Relaxed structures from a DFT study of interstitial H in amorphous In-Zn oxide (In:Zn = 1:1)

They can include metastable forms and reference structures, such as a clean host or a free molecule. Learned potentials proposed many of the starting structures, and made any amorphous part.

A periodic cell (HIn36O90Zn36, charge -1), relaxed in r2SCAN:
163
Lattice="12.7562 0 0 0 12.7562 0 0 0 12.7562" pbc="T T T"
O 0.465 7.207 0.111
In 8.345 5.969 0.169
In 8.902 0.843 0.309
In 4.738 7.688 0.26
O 10.954 12.328 0.271
O 6.77 1.682 0.572
O 2.103 3.846 0.574
O 3.899 11.126 0.713
O 6.929 7.422 0.79
O 3.436 1.058 0.86
In 5.471 12.713 0.927
In 10.81 4.15 1.031
Zn 4.074 4.413 0.96
O 10.394 6.235 1.073
In 11.099 10.37 1.078
In 2.03 12.222 1.102
O 10.338 2.125 1.214
O 3.581 6.197 1.199
O 9.171 9.563 1.186
O 0.566 10.523 1.247
O 6.565 10.868 1.241
Zn 11.758 0.788 1.538
O 7.608 4.732 1.674
O 0.804 1.264 1.885
Zn 6.707 3.072 1.892
In 0.04 6.794 2.237
O 8.577 0.306 2.31
O 4.88 8.291 2.291
Zn 4.979 10.216 2.255
O 4.811 3.369 2.41
O 12.593 4.67 2.369
O 11.732 8.568 2.377
In 1.496 3.406 2.495
In 8.226 11.061 2.584
Zn 3.885 1.696 2.691
O 1.719 7.902 2.914
In 6.756 7.414 2.987
O 5.06 0.236 3.08
In 0.909 9.764 3.143
In 3.501 6.927 3.201
O 10.329 10.689 3.169
O 10.205 3.789 3.266
Zn 8.546 4.849 3.337
In 9.8 8.601 3.278
O 1.992 11.699 3.324
In 9.662 1.707 3.399
O 8.763 6.803 3.418
O 7.675 9.258 3.517
O 11.452 0.44 3.58
O 7.505 2.419 3.607
O 2.418 2.042 3.923
O 2.513 4.869 3.948
O 5.325 6.023 3.919
Zn 6.711 0.619 3.991
In 0.742 0.705 4.049
Zn 4.585 4.234 4.106
O 4.842 10.312 4.16
In 11.743 4.522 4.438
Zn 3.767 11.831 4.354
O 12.639 6.423 4.505
O 7.639 11.788 4.577
Zn 11.218 11.468 4.665
O 12.656 9.734 4.933
O 0.105 2.765 5
O 8.269 4.883 5.265
In 6.601 9.937 5.274
Zn 1.701 6.374 5.452
Zn 8.825 6.748 5.474
O 3.343 7.422 5.537
O 6.815 7.752 5.536
O 10.073 8.313 5.471
O 9.492 1.631 5.571
In 7.69 2.955 5.622
Zn 11.975 7.949 5.598
In 2.235 3.336 5.707
O 4.388 3.282 5.747
Zn 5.151 6.585 5.804
O 0.505 12.39 5.886
O 6.721 1.114 6.077
O 3.676 12.693 6.103
Zn 11.266 2.278 6.22
Zn 1.072 10.434 6.235
Zn 4.812 1.509 6.303
In 8.529 12.496 6.407
O 10.998 4.273 6.451
O 10.47 11.475 6.45
O 1.626 5.004 6.836
O 8.047 10.438 6.879
Zn 1.977 0.322 6.977
Zn 3.812 8.71 7.009
Zn 9.782 9.588 6.977
O 5.372 9.958 7.04
O 12.61 7.101 7.238
O 2.67 10.309 7.226
Zn 7.246 7.196 7.325
Zn 12.421 5.182 7.416
O 2.083 2.216 7.541
O 7.489 3.429 7.625
Zn 9.301 4.461 7.561
O 5.611 6.189 7.64
O 9.02 6.37 7.607
O 11.535 1.342 7.856
O 0 10.052 7.94
In 11.938 11.982 7.891
In 4.421 11.608 7.973
O 4.926 1 8.285
Zn 6.831 1.633 8.389
Zn 6.96 10.08 8.398
O 8.327 0.362 8.5
Zn 2.081 4.758 8.725
O 1.07 12.66 8.715
In 6.098 4.525 8.766
O 3.946 8.187 8.935
In 12.125 8.186 8.891
O 7.378 8.312 8.912
O 10.194 8.964 8.853
Zn 3.609 2.204 8.961
O 0.132 4.107 9.017
O 3.974 4.112 9.044
Zn 1.742 10.207 8.958
In 0.501 2.018 9.079
O 9.771 3.488 9.255
In 10.082 1.286 9.446
O 5.949 11.232 9.485
In 9.048 7.133 9.598
In 5.752 7.484 9.838
O 3.226 11.219 9.813
O 10.989 11.993 9.834
O 6.555 2.831 10.037
O 7.225 5.813 10.079
O 11.16 6.534 10.112
O 1.008 8.732 10.121
O 2.322 1.837 10.445
Zn 10.246 10.271 10.406
Zn 2.101 12.656 10.436
In 11.293 4.266 10.463
In 2.729 7.534 10.452
O 2.057 5.563 10.57
In 7.453 12.274 10.564
O 11.836 1.813 10.655
Zn 8.297 3.403 10.696
Zn 3.899 4.732 10.903
O 8.405 10.427 10.855
O 8.673 1.339 11.019
O 4.547 6.52 11.233
In 4.54 10.709 11.365
Zn 12.043 12.705 11.415
O 5.526 -0.001 11.561
Zn 5.812 2.053 11.64
O 5.777 9.008 11.576
O 9.033 7.595 11.663
O 9.376 4.367 11.948
O 11.526 9.404 11.89
O 1.08 11.914 11.88
O 3.021 8.918 12.033
O 4.491 3.398 12.092
O 12.179 4.566 12.247
In 11.165 7.255 12.155
In 0.954 9.406 12.216
Zn 2.784 2.317 12.274
Zn 1.177 5.322 12.351
In 7.725 9.254 12.485
H 8.047 12.09 12.507

A periodic cell (HIn36O90Zn36, charge -1), relaxed in HSE06:
163
Lattice="12.7562 0 0 0 12.7562 0 0 0 12.7562" pbc="T T T"
In 8.325 5.949 0.18
O 0.417 7.115 0.15
In 8.884 0.849 0.319
In 4.721 7.686 0.253
O 10.952 12.31 0.294
O 6.773 1.694 0.584
O 2.091 3.83 0.589
O 3.914 11.132 0.671
O 6.924 7.422 0.769
O 3.446 1.054 0.874
In 5.474 12.727 0.93
In 10.797 4.134 1.018
Zn 4.059 4.398 0.968
O 10.349 6.197 1.063
In 11.106 10.348 1.056
In 2.041 12.221 1.084
O 10.329 2.12 1.208
O 3.614 6.192 1.218
O 9.173 9.565 1.182
O 0.594 10.458 1.184
O 6.58 10.903 1.253
Zn 11.746 0.777 1.557
O 7.586 4.756 1.703
O 0.785 1.29 1.919
Zn 6.704 3.084 1.912
Zn 5.007 10.227 2.245
O 8.588 0.305 2.323
In 0.047 6.774 2.286
O 4.89 8.304 2.268
O 4.808 3.371 2.423
O 12.585 4.666 2.368
O 11.727 8.538 2.374
In 1.468 3.387 2.495
In 8.246 11.06 2.578
Zn 3.887 1.698 2.7
In 6.761 7.423 2.944
O 1.724 7.906 2.893
O 5.071 0.24 3.079
In 0.902 9.763 3.118
In 3.519 6.959 3.186
O 10.351 10.674 3.156
O 10.216 3.778 3.263
Zn 8.571 4.859 3.346
In 9.801 8.605 3.282
O 1.98 11.689 3.281
In 9.666 1.707 3.401
O 8.748 6.82 3.415
O 7.673 9.259 3.504
O 11.449 0.441 3.596
O 7.525 2.422 3.612
O 2.406 2.047 3.92
O 2.502 4.877 3.949
O 5.332 6.052 3.904
Zn 6.737 0.611 3.977
In 0.742 0.703 4.04
Zn 4.559 4.262 4.099
O 4.861 10.319 4.153
Zn 3.772 11.829 4.345
In 11.743 4.506 4.439
O 12.641 6.4 4.514
O 7.663 11.779 4.577
Zn 11.217 11.466 4.668
O 12.699 9.714 4.922
O 0.106 2.766 4.993
O 8.314 4.87 5.285
In 6.612 9.944 5.266
Zn 1.743 6.337 5.42
Zn 8.779 6.782 5.468
O 3.355 7.44 5.522
O 10.084 8.32 5.461
O 9.494 1.625 5.566
In 7.706 2.947 5.616
O 6.846 7.776 5.569
Zn 11.983 7.938 5.601
In 2.229 3.33 5.701
O 4.365 3.267 5.723
Zn 5.171 6.612 5.781
O 0.516 12.388 5.866
O 6.729 1.115 6.061
O 3.666 12.68 6.103
Zn 11.268 2.274 6.224
Zn 4.815 1.496 6.284
Zn 1.061 10.44 6.263
O 11.013 4.27 6.445
In 8.533 12.496 6.405
O 10.482 11.481 6.463
O 1.629 4.999 6.828
O 8.049 10.449 6.875
Zn 1.966 0.329 6.972
Zn 3.813 8.726 7.015
Zn 9.781 9.59 6.975
O 5.368 9.99 7.028
O 12.59 7.112 7.263
O 2.665 10.312 7.267
Zn 12.432 5.189 7.408
Zn 7.222 7.197 7.37
O 2.068 2.221 7.528
Zn 9.291 4.487 7.522
O 7.469 3.43 7.604
O 5.6 6.175 7.607
O 9.009 6.394 7.615
O 11.537 1.333 7.858
In 11.934 11.984 7.919
O 0 10.064 7.975
In 4.41 11.612 7.98
O 4.917 0.993 8.269
Zn 6.826 1.637 8.379
Zn 6.94 10.087 8.378
O 8.33 0.371 8.487
In 6.098 4.533 8.74
Zn 2.086 4.746 8.72
O 1.066 12.672 8.72
Zn 3.608 2.217 8.935
O 3.98 8.179 8.941
In 12.127 8.184 8.914
O 7.375 8.336 8.941
O 10.208 8.967 8.866
O 0.133 4.108 9.013
O 3.988 4.122 9.031
Zn 1.738 10.21 8.999
In 0.5 2.023 9.076
O 9.76 3.496 9.233
In 10.071 1.295 9.431
O 5.955 11.252 9.488
In 9.047 7.142 9.594
In 5.77 7.496 9.872
O 3.228 11.231 9.85
O 10.992 12.011 9.853
O 6.548 2.843 10.026
O 7.207 5.827 10.033
O 11.141 6.526 10.122
O 1.014 8.7 10.145
O 2.324 1.886 10.416
In 11.285 4.239 10.438
In 2.758 7.519 10.427
Zn 10.25 10.279 10.408
Zn 2.107 12.691 10.441
O 11.802 1.865 10.62
O 2.069 5.566 10.568
In 7.471 12.276 10.572
Zn 8.296 3.399 10.671
Zn 3.915 4.728 10.891
O 8.415 10.441 10.889
O 8.675 1.324 11.013
O 4.565 6.516 11.233
Zn 12.023 0.023 11.443
In 4.588 10.755 11.358
O 5.561 0.007 11.569
Zn 5.824 2.073 11.646
O 5.766 9.028 11.591
O 9.004 7.571 11.658
O 11.534 9.328 11.912
O 9.335 4.359 11.955
O 1.076 12.213 11.953
O 4.477 3.395 12.093
O 2.993 8.817 12.07
O 12.14 4.544 12.226
In 11.117 7.2 12.161
Zn 2.778 2.3 12.276
Zn 1.155 5.259 12.322
In 0.94 9.149 12.31
In 7.732 9.242 12.485
H 8.056 12.094 12.527

A periodic cell (HIn36O90Zn36, charge +1), relaxed in r2SCAN:
163
Lattice="12.7562 0 0 0 12.7562 0 0 0 12.7562" pbc="T T T"
O 0.461 7.236 0.152
In 4.744 7.676 0.181
In 8.961 0.933 0.314
In 8.361 6.037 0.304
O 10.897 12.339 0.298
O 2.124 3.847 0.527
O 6.822 1.659 0.56
O 3.901 11.148 0.672
O 3.45 1.072 0.859
Zn 4.115 4.387 0.927
O 6.899 7.447 0.876
In 5.451 12.74 0.902
In 10.808 4.195 1.08
O 3.588 6.173 1.102
In 11.087 10.362 1.109
In 2.024 12.238 1.091
O 10.394 2.171 1.236
O 10.408 6.297 1.202
O 0.561 10.521 1.243
O 6.616 10.918 1.196
O 9.18 9.532 1.277
Zn 11.776 0.784 1.54
O 7.633 4.718 1.726
O 0.817 1.276 1.884
Zn 6.716 3.057 1.885
O 8.634 0.301 2.22
O 4.758 8.343 2.211
Zn 4.935 10.263 2.18
In 12.722 6.809 2.258
In 1.529 3.406 2.438
O 4.827 3.372 2.411
O 12.617 4.661 2.37
O 11.713 8.606 2.455
In 8.234 11.088 2.606
Zn 3.873 1.71 2.701
O 1.669 7.889 2.917
In 6.576 7.547 3.028
O 5.063 0.264 3.065
In 3.436 6.895 3.102
In 0.925 9.778 3.144
O 10.32 10.727 3.248
O 10.209 3.814 3.308
O 1.99 11.716 3.317
In 9.678 1.709 3.39
Zn 8.522 4.827 3.391
In 9.808 8.657 3.386
O 8.646 6.847 3.476
O 7.684 9.288 3.538
O 11.461 0.476 3.58
O 7.548 2.427 3.606
O 2.398 2.079 3.928
O 2.491 4.88 3.929
O 5.241 6.055 3.889
In 0.754 0.715 4.045
Zn 6.659 0.668 4.039
Zn 4.568 4.249 4.105
O 4.848 10.354 4.083
In 11.831 4.473 4.411
H 8.333 6.939 4.4
Zn 3.762 11.854 4.352
O 12.614 6.417 4.525
O 7.637 11.851 4.56
Zn 11.248 11.53 4.708
O 12.675 9.766 4.94
O 0.083 2.755 5.11
In 6.563 9.985 5.241
O 8.346 4.987 5.314
Zn 1.71 6.348 5.402
O 6.661 7.801 5.443
O 3.278 7.466 5.529
O 10.124 8.132 5.545
O 9.512 1.652 5.574
In 7.762 3 5.609
Zn 12.108 8.021 5.617
In 2.236 3.341 5.735
O 4.383 3.311 5.759
Zn 5.058 6.662 5.803
O 0.446 12.424 5.883
Zn 9.812 6.212 5.964
O 6.731 1.171 6.076
O 3.64 12.737 6.088
Zn 11.26 2.272 6.248
Zn 4.811 1.529 6.305
Zn 1.038 10.492 6.268
O 10.924 4.466 6.438
In 8.525 12.496 6.404
O 10.449 11.457 6.479
O 1.607 5.024 6.841
O 8.028 10.418 6.832
Zn 1.933 0.343 6.977
Zn 3.734 8.762 6.96
Zn 9.757 9.561 7.004
O 5.296 10.013 6.962
Zn 7.41 7.073 7.051
O 12.503 7.127 7.293
O 2.629 10.37 7.255
Zn 12.438 5.213 7.46
O 2.057 2.227 7.559
O 7.491 3.427 7.602
O 5.696 6.208 7.6
Zn 9.26 4.333 7.795
O 9.062 6.261 7.755
O 11.461 1.381 7.916
In 11.884 12.001 7.939
O 12.715 10.07 7.962
In 4.37 11.631 7.966
O 4.931 0.998 8.292
Zn 6.844 9.955 8.256
Zn 6.833 1.647 8.373
O 8.31 0.358 8.491
In 6.027 4.489 8.681
Zn 2.062 4.756 8.737
O 1.03 12.676 8.722
O 7.391 8.221 8.767
O 3.926 8.19 8.86
O 10.134 9.016 8.93
Zn 3.584 2.186 8.956
O 0.097 4.111 9.036
O 3.955 4.101 9.028
In 12.076 8.226 8.953
Zn 1.7 10.239 8.987
In 0.465 2.02 9.106
O 9.726 3.441 9.421
O 5.913 11.107 9.43
In 10.028 1.274 9.556
In 9.024 7.171 9.664
In 5.743 7.43 9.664
O 3.21 11.242 9.826
O 10.976 12.013 9.882
O 6.614 2.845 10.016
O 7.29 5.681 10.038
O 11.122 6.548 10.146
O 0.999 8.742 10.139
O 2.302 1.851 10.435
In 2.737 7.543 10.398
In 7.383 12.21 10.392
Zn 2.08 12.669 10.446
In 11.31 4.247 10.532
Zn 10.222 10.308 10.513
O 2.071 5.57 10.573
O 11.802 1.857 10.716
Zn 8.145 3.884 10.664
Zn 3.912 4.726 10.902
O 8.611 1.03 11.099
O 4.595 6.519 11.129
O 8.482 10.677 11.235
In 4.541 10.668 11.341
O 5.815 8.991 11.54
O 5.599 12.716 11.533
Zn 12.032 12.722 11.456
Zn 5.901 2.04 11.605
O 8.995 7.619 11.726
O 11.512 9.39 11.925
O 1.059 11.982 11.906
O 9.364 4.438 12.035
O 3.037 8.906 12
O 4.541 3.373 12.06
Zn 2.817 2.312 12.246
In 11.16 7.227 12.186
O 12.15 4.724 12.294
In 0.953 9.348 12.251
Zn 1.212 5.368 12.371
In 7.687 9.283 12.589

A periodic cell (HIn36O90Zn36, charge +1), relaxed in HSE06:
163
Lattice="12.7562 0 0 0 12.7562 0 0 0 12.7562" pbc="T T T"
O 0.414 7.162 0.169
In 4.757 7.683 0.17
In 8.954 0.939 0.327
In 8.35 6.03 0.321
O 10.897 12.327 0.319
O 2.126 3.844 0.545
O 6.829 1.662 0.569
O 3.91 11.158 0.659
O 3.457 1.071 0.866
Zn 4.115 4.374 0.93
O 6.909 7.453 0.879
In 5.455 12.749 0.909
In 10.8 4.186 1.066
O 3.638 6.175 1.094
In 11.094 10.351 1.101
In 2.034 12.241 1.084
O 10.384 2.173 1.235
O 10.387 6.27 1.184
O 0.579 10.472 1.202
O 6.633 10.949 1.214
O 9.183 9.551 1.272
Zn 11.767 0.784 1.556
O 7.624 4.731 1.746
O 0.806 1.292 1.906
Zn 6.72 3.062 1.902
O 8.656 0.297 2.226
O 4.771 8.351 2.2
Zn 4.959 10.269 2.174
In 12.721 6.796 2.283
In 1.507 3.401 2.438
O 4.83 3.375 2.42
O 12.608 4.66 2.369
O 11.701 8.582 2.451
In 8.252 11.089 2.611
Zn 3.875 1.715 2.703
O 1.674 7.888 2.882
In 6.578 7.559 3.019
O 5.071 0.274 3.065
In 3.445 6.908 3.065
In 0.926 9.772 3.124
O 10.338 10.716 3.248
O 10.217 3.808 3.308
O 1.981 11.709 3.284
In 9.682 1.712 3.392
Zn 8.538 4.837 3.4
In 9.807 8.665 3.393
O 8.639 6.861 3.492
O 7.69 9.292 3.534
O 11.461 0.487 3.593
O 7.568 2.421 3.612
O 2.383 2.093 3.92
O 2.487 4.896 3.913
O 5.232 6.081 3.879
In 0.76 0.712 4.03
Zn 6.677 0.658 4.036
Zn 4.542 4.272 4.099
O 4.87 10.369 4.08
Zn 3.766 11.853 4.347
In 11.831 4.465 4.407
H 8.318 6.966 4.407
O 12.617 6.401 4.524
O 7.659 11.845 4.566
Zn 11.248 11.541 4.715
O 12.72 9.745 4.928
O 0.083 2.764 5.106
In 6.569 9.991 5.239
O 8.355 4.969 5.325
Zn 1.742 6.323 5.382
O 6.673 7.815 5.445
O 3.276 7.485 5.534
O 10.134 8.137 5.539
O 9.516 1.644 5.571
In 7.782 2.985 5.606
Zn 12.116 8.012 5.614
In 2.228 3.332 5.732
O 4.356 3.299 5.74
Zn 5.058 6.693 5.787
O 0.455 12.428 5.859
Zn 9.819 6.215 5.968
O 6.737 1.171 6.071
O 3.633 12.73 6.089
Zn 11.268 2.257 6.247
Zn 4.811 1.521 6.295
Zn 1.021 10.505 6.291
O 10.931 4.476 6.427
In 8.527 12.491 6.411
O 10.457 11.466 6.494
O 1.613 5.015 6.832
O 8.029 10.423 6.832
Zn 1.924 0.345 6.975
Zn 3.717 8.787 6.961
Zn 9.759 9.566 7.006
O 5.29 10.034 6.955
Zn 7.406 7.072 7.057
O 12.493 7.134 7.306
O 2.62 10.391 7.286
Zn 12.448 5.215 7.447
O 2.041 2.229 7.552
O 7.483 3.42 7.588
O 5.694 6.2 7.591
Zn 9.245 4.347 7.786
O 9.063 6.276 7.757
O 11.459 1.371 7.921
O 12.71 10.079 7.987
In 4.365 11.635 7.975
In 11.876 12 7.969
O 4.919 0.995 8.282
Zn 6.831 9.958 8.251
Zn 6.829 1.637 8.37
O 8.314 0.358 8.494
In 6.03 4.473 8.654
Zn 2.067 4.749 8.735
O 1.021 12.685 8.727
O 7.378 8.225 8.78
Zn 3.577 2.196 8.941
O 3.923 8.172 8.853
O 10.146 9.006 8.937
O 0.097 4.11 9.032
O 3.972 4.11 9.018
In 12.08 8.219 8.964
Zn 1.696 10.241 9.016
In 0.46 2.022 9.104
O 9.722 3.446 9.411
O 5.918 11.131 9.425
In 10.018 1.279 9.554
In 5.732 7.388 9.611
In 9.016 7.181 9.662
O 3.213 11.251 9.858
O 10.974 12.02 9.897
O 6.615 2.841 10.009
O 7.278 5.673 9.99
O 11.106 6.545 10.162
O 0.996 8.72 10.156
O 2.299 1.883 10.418
In 2.754 7.542 10.394
In 7.394 12.196 10.405
Zn 2.081 12.692 10.45
In 11.304 4.234 10.512
Zn 10.225 10.306 10.517
Zn 8.139 3.908 10.642
O 2.086 5.579 10.569
O 11.779 1.881 10.687
Zn 3.932 4.737 10.892
O 8.63 0.991 11.113
O 4.619 6.533 11.114
O 8.473 10.649 11.219
In 4.56 10.7 11.352
Zn 12.015 0.01 11.476
O 5.625 12.711 11.548
Zn 5.909 2.047 11.611
O 5.801 9.032 11.585
O 8.969 7.602 11.722
O 11.516 9.348 11.945
O 9.332 4.443 12.044
O 3.011 8.851 12.024
O 1.058 12.181 11.961
O 4.534 3.373 12.053
Zn 2.813 2.307 12.248
In 11.114 7.212 12.19
O 12.136 4.649 12.279
Zn 1.185 5.316 12.34
In 0.943 9.187 12.308
In 7.688 9.283 12.595

A periodic cell (HIn36O90Zn36, charge -1), relaxed in r2SCAN:
163
Lattice="12.7562 0 0 0 12.7562 0 0 0 12.7562" pbc="T T T"
O 0.476 7.174 0.14
In 8.993 0.909 0.288
In 8.436 6.051 0.332
In 4.817 7.572 0.278
O 10.92 12.339 0.294
O 6.797 1.571 0.506
O 2.125 3.795 0.577
O 3.441 1.032 0.886
Zn 4.101 4.33 0.943
O 6.962 7.413 0.909
O 3.798 11.035 0.853
In 5.411 12.646 0.977
In 10.848 4.18 1.074
In 11.119 10.367 1.086
In 2.002 12.224 1.141
O 10.406 2.164 1.226
O 3.604 6.121 1.168
O 10.482 6.289 1.163
O 0.586 10.486 1.22
O 9.218 9.515 1.25
O 6.613 10.828 1.276
Zn 11.775 0.771 1.567
O 7.699 4.632 1.659
Zn 6.748 2.986 1.842
O 0.804 1.283 1.939
O 8.664 0.27 2.184
Zn 4.932 10.158 2.247
In 0.004 6.784 2.264
O 4.874 8.235 2.309
O 4.871 3.33 2.41
O 12.612 4.662 2.398
O 11.766 8.591 2.424
In 1.501 3.386 2.498
In 8.269 11.06 2.608
Zn 3.872 1.695 2.705
O 1.718 7.882 2.89
O 5.033 0.225 3.093
In 6.746 7.437 3.12
In 3.476 6.863 3.169
In 0.904 9.748 3.156
O 10.368 10.699 3.198
O 10.208 3.797 3.29
In 9.821 8.604 3.304
In 9.666 1.698 3.386
Zn 8.525 4.824 3.368
O 1.933 11.699 3.362
O 8.778 6.788 3.454
O 11.445 0.451 3.596
O 7.543 2.363 3.569
O 7.713 9.269 3.551
O 2.522 4.863 3.93
O 5.302 5.997 3.936
Zn 6.65 0.611 4.025
O 2.426 2.048 3.954
In 0.731 0.722 4.091
Zn 4.606 4.198 4.105
O 4.837 10.326 4.139
Zn 3.723 11.813 4.361
In 11.748 4.516 4.463
O 12.626 6.428 4.531
O 7.686 11.828 4.541
Zn 11.236 11.48 4.703
O 0.1 2.765 5.032
O 12.683 9.729 4.969
In 6.592 9.983 5.238
O 8.235 4.865 5.289
Zn 1.68 6.404 5.466
Zn 8.918 6.702 5.498
O 3.305 7.448 5.548
O 6.758 7.779 5.495
O 10.082 8.329 5.497
O 9.495 1.642 5.554
In 7.678 2.917 5.61
Zn 11.986 7.97 5.632
In 2.229 3.365 5.716
O 4.384 3.305 5.772
Zn 5.105 6.636 5.788
O 0.456 12.404 5.921
O 6.676 1.099 6.004
O 3.616 12.695 6.093
Zn 11.249 2.292 6.25
Zn 4.789 1.505 6.299
Zn 1.052 10.465 6.287
In 8.529 12.535 6.406
O 10.978 4.295 6.467
O 10.47 11.488 6.482
O 1.593 5.031 6.838
O 8.04 10.457 6.825
Zn 1.94 0.356 6.993
Zn 3.785 8.72 7.019
Zn 9.78 9.621 6.993
O 5.318 9.981 6.959
O 12.577 7.139 7.289
Zn 7.272 7.264 7.277
O 2.642 10.311 7.282
Zn 12.389 5.222 7.442
O 2.032 2.252 7.537
Zn 9.263 4.485 7.546
O 7.442 3.412 7.6
O 5.598 6.314 7.63
O 9.031 6.418 7.571
O 11.487 1.382 7.901
In 11.906 12.02 7.945
O 12.745 10.088 8.008
In 4.354 11.608 7.983
O 4.871 1.02 8.239
Zn 6.874 10.075 8.26
O 8.34 0.452 8.426
Zn 6.798 1.703 8.583
In 6.03 4.59 8.613
Zn 2.053 4.751 8.732
O 1.046 12.71 8.74
Zn 3.564 2.216 8.927
In 12.105 8.239 8.943
O 7.4 8.372 8.893
O 10.167 9.058 8.923
O 0.114 4.141 9.034
O 3.95 4.129 8.989
O 3.971 8.235 8.966
Zn 1.72 10.201 9.024
In 0.461 2.046 9.098
O 9.723 3.572 9.279
O 5.863 11.113 9.42
In 9.996 1.351 9.488
In 9.074 7.211 9.596
In 5.794 7.53 9.842
O 3.168 11.208 9.882
O 10.99 12.044 9.879
O 7.344 5.866 9.95
O 6.612 3.206 10.085
O 11.149 6.571 10.109
H 6.231 1.022 10.167
O 1.03 8.682 10.169
O 2.301 1.893 10.426
In 2.77 7.475 10.436
In 11.297 4.248 10.5
Zn 10.191 10.367 10.491
In 7.268 12.243 10.484
Zn 2.098 12.694 10.457
Zn 8.219 4.092 10.569
O 2.106 5.517 10.6
O 11.759 1.92 10.674
Zn 3.971 4.661 10.881
O 8.679 1.034 11.087
O 4.629 6.456 11.195
O 8.456 10.711 11.248
Zn 12.018 0.035 11.438
In 4.42 10.544 11.458
Zn 5.986 2.103 11.562
O 5.811 8.927 11.614
O 9.023 7.636 11.704
O 5.493 12.311 11.729
O 11.544 9.383 11.914
O 9.438 4.505 11.976
O 1.052 12.172 11.961
O 4.529 3.312 12.081
O 3.052 8.827 12.057
In 11.166 7.237 12.152
Zn 2.811 2.259 12.266
O 12.186 4.64 12.27
In 0.966 9.231 12.3
Zn 1.226 5.286 12.37
In 7.695 9.287 12.605

A periodic cell (HIn36O90Zn36, charge -1), relaxed in HSE06:
163
Lattice="12.7562 0 0 0 12.7562 0 0 0 12.7562" pbc="T T T"
O 0.439 7.125 0.153
In 8.997 0.909 0.289
In 8.431 6.037 0.33
In 4.824 7.557 0.283
O 10.925 12.329 0.303
O 6.797 1.569 0.508
O 2.126 3.792 0.598
O 3.444 1.019 0.884
O 6.961 7.406 0.89
O 3.779 11.029 0.878
Zn 4.093 4.323 0.959
In 5.409 12.648 0.974
In 10.852 4.172 1.058
O 10.463 6.26 1.135
In 11.114 10.361 1.083
In 1.997 12.224 1.146
O 10.398 2.167 1.216
O 3.637 6.124 1.193
O 9.211 9.526 1.249
O 0.587 10.46 1.206
O 6.624 10.843 1.298
Zn 11.766 0.772 1.575
O 7.702 4.636 1.664
Zn 6.752 2.988 1.857
O 0.797 1.284 1.951
O 8.689 0.263 2.178
In 0.016 6.777 2.282
O 4.888 8.246 2.297
Zn 4.956 10.169 2.263
O 4.872 3.328 2.422
O 12.612 4.667 2.392
O 11.757 8.565 2.421
In 1.483 3.384 2.503
In 8.279 11.062 2.615
Zn 3.875 1.691 2.702
O 1.722 7.885 2.879
O 5.044 0.225 3.082
In 6.753 7.445 3.082
In 0.899 9.742 3.145
In 3.492 6.893 3.165
O 10.379 10.686 3.191
O 10.233 3.785 3.281
In 9.82 8.606 3.303
In 9.671 1.697 3.382
Zn 8.562 4.829 3.365
O 8.762 6.801 3.425
O 1.927 11.691 3.351
O 7.71 9.268 3.548
O 11.448 0.454 3.602
O 7.567 2.361 3.57
O 2.414 2.06 3.937
O 2.518 4.881 3.931
O 5.314 6.02 3.92
Zn 6.664 0.607 4.019
In 0.734 0.721 4.082
Zn 4.577 4.224 4.098
O 4.861 10.334 4.154
Zn 3.728 11.81 4.366
In 11.752 4.508 4.462
O 12.633 6.408 4.531
O 7.705 11.827 4.542
Zn 11.235 11.483 4.701
O 0.108 2.77 5.019
O 12.715 9.708 4.962
In 6.609 9.977 5.241
O 8.287 4.851 5.294
Zn 1.723 6.357 5.428
O 9.503 1.638 5.542
Zn 8.829 6.755 5.48
O 3.324 7.451 5.535
O 6.828 7.767 5.52
O 10.089 8.33 5.477
In 7.702 2.911 5.605
Zn 11.989 7.949 5.63
O 4.353 3.295 5.75
In 2.22 3.352 5.718
Zn 5.135 6.655 5.767
O 0.475 12.408 5.905
O 6.683 1.11 5.98
O 3.625 12.687 6.107
Zn 4.799 1.508 6.303
Zn 11.253 2.29 6.255
Zn 1.045 10.47 6.302
In 8.534 12.543 6.404
O 10.999 4.29 6.457
O 10.482 11.498 6.487
O 1.596 5.022 6.831
O 8.051 10.468 6.811
Zn 1.941 0.358 6.997
Zn 3.784 8.721 7.031
Zn 9.787 9.624 6.972
O 5.326 9.967 6.951
O 12.551 7.144 7.31
Zn 7.244 7.256 7.343
O 2.649 10.316 7.299
Zn 12.4 5.223 7.44
O 2.021 2.251 7.537
Zn 9.26 4.516 7.502
O 7.421 3.434 7.574
O 5.573 6.306 7.615
O 9.019 6.445 7.583
O 11.498 1.372 7.902
O 12.748 10.095 8.023
In 4.367 11.605 7.977
In 11.909 12.021 7.957
O 4.875 1.033 8.238
Zn 6.886 10.076 8.245
O 8.357 0.499 8.397
Zn 6.798 1.711 8.593
In 6.02 4.596 8.593
Zn 2.054 4.741 8.729
O 1.045 12.711 8.746
Zn 3.561 2.22 8.927
O 7.386 8.391 8.935
O 10.173 9.057 8.922
O 0.116 4.135 9.038
O 3.954 4.134 8.989
O 3.972 8.216 8.984
In 12.104 8.243 8.953
Zn 1.728 10.199 9.037
In 0.459 2.042 9.102
O 9.731 3.584 9.254
O 5.904 11.189 9.346
In 9.99 1.353 9.479
In 9.071 7.226 9.598
O 7.323 5.889 9.92
In 5.788 7.546 9.874
O 3.179 11.196 9.912
O 10.992 12.04 9.876
O 6.618 3.229 10.064
O 11.135 6.583 10.131
H 6.202 1.034 10.229
O 1.023 8.672 10.183
O 2.301 1.898 10.422
In 2.767 7.475 10.441
Zn 8.229 4.132 10.514
In 11.287 4.244 10.485
Zn 10.152 10.383 10.466
In 7.228 12.246 10.526
Zn 2.101 12.693 10.462
O 11.742 1.917 10.648
O 2.106 5.531 10.6
Zn 3.97 4.672 10.873
O 8.696 0.985 11.09
O 4.626 6.466 11.204
O 8.425 10.698 11.24
Zn 12.008 0.043 11.441
In 4.356 10.517 11.529
Zn 6.01 2.167 11.575
O 5.784 8.935 11.639
O 8.999 7.631 11.703
O 5.492 12.214 11.758
O 11.544 9.358 11.941
O 9.419 4.513 11.96
O 1.056 12.267 11.993
O 4.519 3.329 12.082
O 3.02 8.798 12.08
In 11.128 7.244 12.159
Zn 2.809 2.257 12.272
O 12.182 4.556 12.254
Zn 1.198 5.249 12.349
In 0.941 9.149 12.334
In 7.686 9.293 12.61
